Relaxed structures: Pnma NaMgF3(101) on Pa-3 SrN2O6(100)

1 cell of NaMgF3(101) on 1 of SrN2O6(100), with [10-1] along [010]; the film is strained by +1.7% and +1.4% in the plane and −0.8% along its normal. The learned potential PET-MAD placed the film on the substrate, for up to three pairs of terminations. DFT then relaxed up to 6 Å on each side of the interface, with the rest of the substrate held and the rest of the film rigid, and the same atoms of each slab alone.

The interface (60 F, 20 Mg, 20 N, 20 Na, 60 O and 10 Sr atoms), relaxed in r2SCAN+rVV10:
190
Lattice="7.684 0 0 0 7.684 0 0 0 51.2" pbc="T T F"
O 5.632 3.276 6.828
O 5.904 7.111 6.826
O 7.386 2.014 7.061
O 4.137 5.858 7.069
N 6.281 2.42 7.439
N 5.249 6.258 7.441
O 5.785 1.939 8.521
O 5.745 5.778 8.524
O 2.247 1.552 8.74
O 1.594 5.395 8.744
Sr 7.615 0.006 8.764
Sr 3.914 3.849 8.766
N 2.687 1.147 9.842
N 1.154 4.989 9.846
O 2.175 0.143 10.388
O 3.623 1.745 10.407
O 1.659 3.982 10.389
O 0.217 5.588 10.412
O 5.991 0.169 10.873
O 7.496 1.721 10.922
O 5.527 4.004 10.881
O 4.031 5.565 10.921
N 6.476 1.188 11.409
N 5.048 5.03 11.41
O 5.94 1.676 12.428
O 5.586 5.518 12.428
Sr 3.842 0 12.596
Sr 0 3.842 12.596
O 2.098 2.166 12.764
O 1.744 6.008 12.764
N 2.646 2.646 13.791
N 1.195 6.488 13.791
O 3.674 2.098 14.272
O 2.166 3.674 14.34
O 0.168 5.94 14.272
O 1.676 7.516 14.34
O 6.008 3.674 14.694
O 5.518 7.516 14.694
O 7.516 2.098 14.762
O 4.011 5.94 14.762
N 6.488 2.646 15.243
N 5.037 6.488 15.243
O 5.94 2.166 16.27
O 5.586 6.008 16.27
Sr 0 0 16.438
Sr 3.842 3.842 16.438
O 2.098 1.676 16.607
O 1.744 5.518 16.607
N 2.646 1.195 17.634
N 1.195 5.037 17.634
O 3.674 1.744 18.114
O 0.168 5.586 18.114
O 2.166 0.168 18.182
O 1.676 4.011 18.182
O 6.008 0.168 18.536
O 5.518 4.011 18.536
O 7.516 1.744 18.604
O 4.011 5.586 18.604
N 6.488 1.195 19.085
N 5.037 5.037 19.085
O 5.94 1.676 20.112
O 5.586 5.518 20.112
Sr 3.842 0 20.28
Sr 0 3.842 20.28
O 2.147 2.174 20.491
O 1.718 5.986 20.477
N 2.693 2.633 21.523
N 1.171 6.469 21.496
O 3.703 2.067 22.006
O 0.151 5.916 21.976
O 1.631 7.503 22.026
O 2.228 3.652 22.071
O 7.534 2.137 22.437
O 6.062 3.733 22.447
O 5.458 7.551 22.427
O 3.973 5.97 22.45
N 6.574 2.723 22.985
N 4.933 6.56 22.988
Sr 7.614 0.026 24.127
O 6.119 2.295 24.071
O 5.385 6.159 24.086
Sr 3.909 3.891 24.208
O 2.128 1.322 24.307
O 1.699 5.178 24.298
N 2.989 0.865 25.078
N 0.831 4.712 25.062
O 0.846 3.521 25.405
O 2.971 7.361 25.428
O 3.91 1.642 25.466
O 7.593 5.487 25.453
F 7.642 0.582 26.532
F 3.565 4.423 26.625
F 5.749 2.793 27.048
F 5.65 6.24 27.102
Mg 7.653 2.537 27.306
Mg 3.752 6.414 27.343
Mg 3.867 2.463 27.421
Mg 7.557 6.347 27.4
F 1.908 2.35 27.635
F 1.814 6.445 27.675
F 3.944 0.584 27.939
F 0.063 4.428 27.931
Na 5.77 4.456 28.986
Na 2.011 4.43 29.078
F 7.309 2.007 29.174
F 3.994 5.843 29.22
F 7.256 6.823 29.237
Na 1.687 0.589 29.27
F 4.074 3.001 29.258
Na 5.533 0.577 29.535
F 3.475 0.577 30.684
F 1.775 2.877 30.753
F 1.76 5.954 30.775
F 7.074 4.415 30.852
Mg 3.684 2.509 31.128
Mg 7.552 2.484 31.096
Mg 3.673 6.324 31.116
Mg 7.544 6.35 31.124
F 0.323 0.578 31.387
F 5.619 2.125 31.435
F 5.605 6.697 31.441
F 3.915 4.417 31.632
Na 1.86 4.416 32.748
Na 5.809 4.412 32.855
F 3.254 2.103 32.995
F 0.166 2.885 33.019
F 0.161 5.944 33.021
F 3.256 6.728 32.994
Na 5.288 0.576 33.16
Na 1.557 0.572 33.267
F 7.189 0.575 34.411
F 5.488 2.863 34.517
F 5.489 5.965 34.522
F 3.104 4.415 34.64
Mg 3.566 2.494 34.886
Mg 7.409 2.494 34.883
Mg 3.568 6.336 34.885
Mg 7.41 6.336 34.885
F 4.027 0.572 35.13
F 1.647 2.123 35.252
F 1.647 6.705 35.252
F 7.628 4.413 35.356
Na 5.578 4.416 36.504
Na 1.843 4.412 36.611
F 6.974 6.728 36.75
F 6.972 2.103 36.75
F 3.884 2.885 36.775
F 3.879 5.944 36.776
Na 1.322 0.576 36.915
Na 5.274 0.572 37.023
F 3.222 0.575 38.166
F 1.522 2.863 38.273
F 1.522 5.965 38.278
F 6.822 4.415 38.395
Mg 3.442 2.494 38.639
Mg 7.284 2.494 38.641
Mg 3.443 6.336 38.641
Mg 7.285 6.336 38.641
F 0.061 0.572 38.886
F 5.365 2.123 39.007
F 5.365 6.705 39.007
F 3.661 4.413 39.112
Na 1.605 4.415 40.242
Na 5.546 4.415 40.369
F 3.014 2.101 40.51
F 3.018 6.731 40.51
F 7.587 2.888 40.55
F 7.586 5.943 40.551
Na 5.072 0.574 40.661
Na 1.322 0.57 40.769
F 6.97 0.575 41.995
F 5.26 2.868 42.056
F 2.905 4.417 42.089
F 5.26 5.962 42.059
Mg 3.34 2.493 42.41
Mg 7.165 2.53 42.441
Mg 3.341 6.339 42.411
Mg 7.166 6.302 42.441
F 3.779 0.574 42.621
F 1.407 2.154 42.778
F 1.408 6.68 42.776
F 7.425 4.415 42.968
Na 1.806 4.417 44.044
Na 5.264 4.411 44.046
Na 0.753 0.576 44.25
Na 5.156 0.573 44.339
F 6.788 2.115 44.323
F 3.583 2.855 44.305
F 3.583 5.976 44.306
F 6.793 6.721 44.322

The strained slab of Pnma NaMgF3(101) alone (60 F, 20 Mg and 20 Na atoms), relaxed in r2SCAN+rVV10:
100
Lattice="7.684 0 0 0 7.684 0 0 0 30.72" pbc="T T F"
F 7.621 0.577 6.613
F 5.708 2.697 6.76
F 3.52 4.42 6.839
F 5.707 6.142 6.76
Mg 7.585 2.431 7.13
Mg 7.585 6.408 7.132
Mg 3.826 2.522 7.173
Mg 3.825 6.317 7.175
F 3.963 0.578 7.312
F 1.865 2.362 7.399
F 0.071 4.419 7.351
F 1.864 6.477 7.404
Na 1.972 4.421 8.743
Na 5.811 4.419 8.684
Na 1.643 0.582 9.015
F 7.238 2.098 8.996
F 4.159 2.863 9.04
F 4.158 5.972 9.04
F 7.234 6.736 8.997
Na 5.487 0.578 9.196
F 3.475 0.575 10.406
F 1.783 2.88 10.502
F 1.782 5.952 10.506
F 7.089 4.417 10.607
Mg 3.697 2.5 10.901
Mg 7.551 2.488 10.893
Mg 3.698 6.334 10.902
Mg 7.55 6.346 10.894
F 0.351 0.575 11.128
F 5.627 2.126 11.265
F 5.626 6.709 11.266
F 3.923 4.417 11.386
Na 1.871 4.418 12.521
Na 5.821 4.414 12.628
F 3.265 2.105 12.767
F 0.177 2.886 12.792
F 0.172 5.946 12.794
F 3.268 6.729 12.767
Na 5.299 0.578 12.932
Na 1.568 0.573 13.04
F 7.2 0.576 14.183
F 5.5 2.865 14.29
F 5.5 5.967 14.295
F 3.115 4.417 14.412
Mg 3.577 2.496 14.658
Mg 7.42 2.495 14.656
Mg 3.579 6.338 14.658
Mg 7.421 6.337 14.658
F 4.038 0.574 14.903
F 1.658 2.125 15.024
F 1.658 6.706 15.024
F 7.639 4.414 15.129
Na 5.589 4.418 16.276
Na 1.854 4.414 16.384
F 6.983 2.105 16.523
F 3.895 2.886 16.547
F 3.89 5.946 16.549
F 6.985 6.729 16.523
Na 1.333 0.578 16.688
Na 5.285 0.573 16.795
F 3.233 0.576 17.939
F 1.533 2.865 18.046
F 1.534 5.967 18.05
F 6.833 4.417 18.168
Mg 3.454 2.495 18.412
Mg 7.295 2.496 18.414
Mg 3.454 6.337 18.413
Mg 7.296 6.338 18.414
F 0.072 0.574 18.659
F 5.376 2.125 18.78
F 5.376 6.706 18.78
F 3.672 4.414 18.885
Na 1.616 4.416 20.015
Na 5.557 4.417 20.142
F 3.025 2.103 20.283
F 7.598 2.889 20.323
F 7.597 5.945 20.324
F 3.029 6.733 20.283
Na 5.083 0.575 20.434
Na 1.333 0.572 20.542
F 6.981 0.576 21.768
F 5.271 2.87 21.828
F 5.271 5.964 21.832
F 2.916 4.418 21.861
Mg 3.351 2.495 22.183
Mg 7.177 2.532 22.214
Mg 3.353 6.341 22.184
Mg 7.177 6.304 22.214
F 3.79 0.576 22.394
F 1.419 6.682 22.549
F 1.418 2.156 22.55
F 7.436 4.417 22.74
Na 1.817 4.419 23.817
Na 5.275 4.413 23.819
Na 0.764 0.577 24.023
Na 5.167 0.574 24.112
F 6.799 2.116 24.095
F 3.594 2.857 24.078
F 3.594 5.978 24.078
F 6.804 6.723 24.095

The strained slab of Pnma NaMgF3(101) alone (60 F, 20 Mg and 20 Na atoms), relaxed in r2SCAN+rVV10:
100
Lattice="7.684 0 0 0 7.684 0 0 0 30.72" pbc="T T F"
F 7.288 0.417 6.644
F 7.28 3.521 6.644
F 4.101 4.271 6.629
Na 5.736 5.8 6.596
F 4.107 7.342 6.63
Na 2.454 5.809 6.702
Na 1.375 1.971 6.884
Na 5.603 1.962 6.887
F 3.454 1.965 7.988
F 1.788 4.232 8.166
F 1.79 7.382 8.169
F 7.095 5.809 8.331
Mg 7.541 0.046 8.532
Mg 3.719 0.076 8.503
Mg 3.717 3.854 8.503
Mg 7.539 3.887 8.533
F 0.298 1.967 8.848
F 5.622 0.42 8.902
F 5.62 3.515 8.903
F 3.91 5.807 8.951
Na 1.875 5.806 10.168
Na 5.8 5.806 10.278
F 3.293 0.435 10.398
F 3.289 3.496 10.398
F 0.187 4.278 10.436
F 0.187 7.339 10.436
Na 5.339 1.967 10.577
Na 1.593 1.963 10.698
F 7.22 1.966 11.834
F 5.52 4.255 11.941
F 5.52 7.357 11.945
F 3.136 5.807 12.063
Mg 3.599 0.043 12.308
Mg 7.441 0.043 12.308
Mg 3.598 3.886 12.309
Mg 7.44 3.885 12.307
F 4.059 1.964 12.554
F 1.679 0.412 12.675
F 1.679 3.515 12.675
F 7.659 5.804 12.78
Na 5.609 5.808 13.927
Na 1.875 5.804 14.034
F 7.006 0.435 14.173
F 7.003 3.495 14.173
F 3.915 4.276 14.198
F 3.91 7.335 14.2
Na 1.353 1.968 14.338
Na 5.306 1.963 14.446
F 3.254 1.966 15.589
F 1.554 4.255 15.696
F 1.554 7.357 15.701
F 6.853 5.807 15.819
Mg 3.475 0.043 16.064
Mg 7.317 0.043 16.064
Mg 3.474 3.885 16.062
Mg 7.316 3.886 16.064
F 0.093 1.964 16.309
F 5.396 0.412 16.43
F 5.397 3.515 16.43
F 3.693 5.804 16.535
Na 1.643 5.808 17.683
Na 5.592 5.804 17.79
F 3.039 0.435 17.929
F 3.037 3.495 17.929
F 7.633 4.276 17.953
F 7.628 7.335 17.955
Na 5.071 1.968 18.094
Na 1.34 1.963 18.201
F 6.971 1.966 19.335
F 5.269 4.252 19.456
F 5.269 7.357 19.462
F 2.869 5.807 19.584
Mg 3.345 0.037 19.825
Mg 7.198 0.048 19.817
Mg 3.344 3.893 19.825
Mg 7.199 3.882 19.816
F 3.802 1.965 20.116
F 1.429 0.426 20.212
F 1.429 3.504 20.214
F 7.421 5.806 20.311
Na 5.408 5.807 21.516
F 6.744 0.414 21.68
F 6.739 3.523 21.68
F 3.649 4.288 21.721
Na 1.578 5.808 21.691
F 3.646 7.326 21.723
Na 1.226 1.964 21.978
Na 5.086 1.966 22.048
F 1.34 4.024 23.334
F 1.341 7.595 23.339
F 3.134 1.968 23.384
F 6.924 5.81 23.424
Mg 7.064 0.069 23.544
Mg 7.063 3.868 23.543
Mg 3.304 3.959 23.583
Mg 3.306 7.66 23.584
F 7.358 1.969 23.888
F 5.182 0.243 23.959
F 5.181 3.695 23.96
F 3.267 5.809 24.114
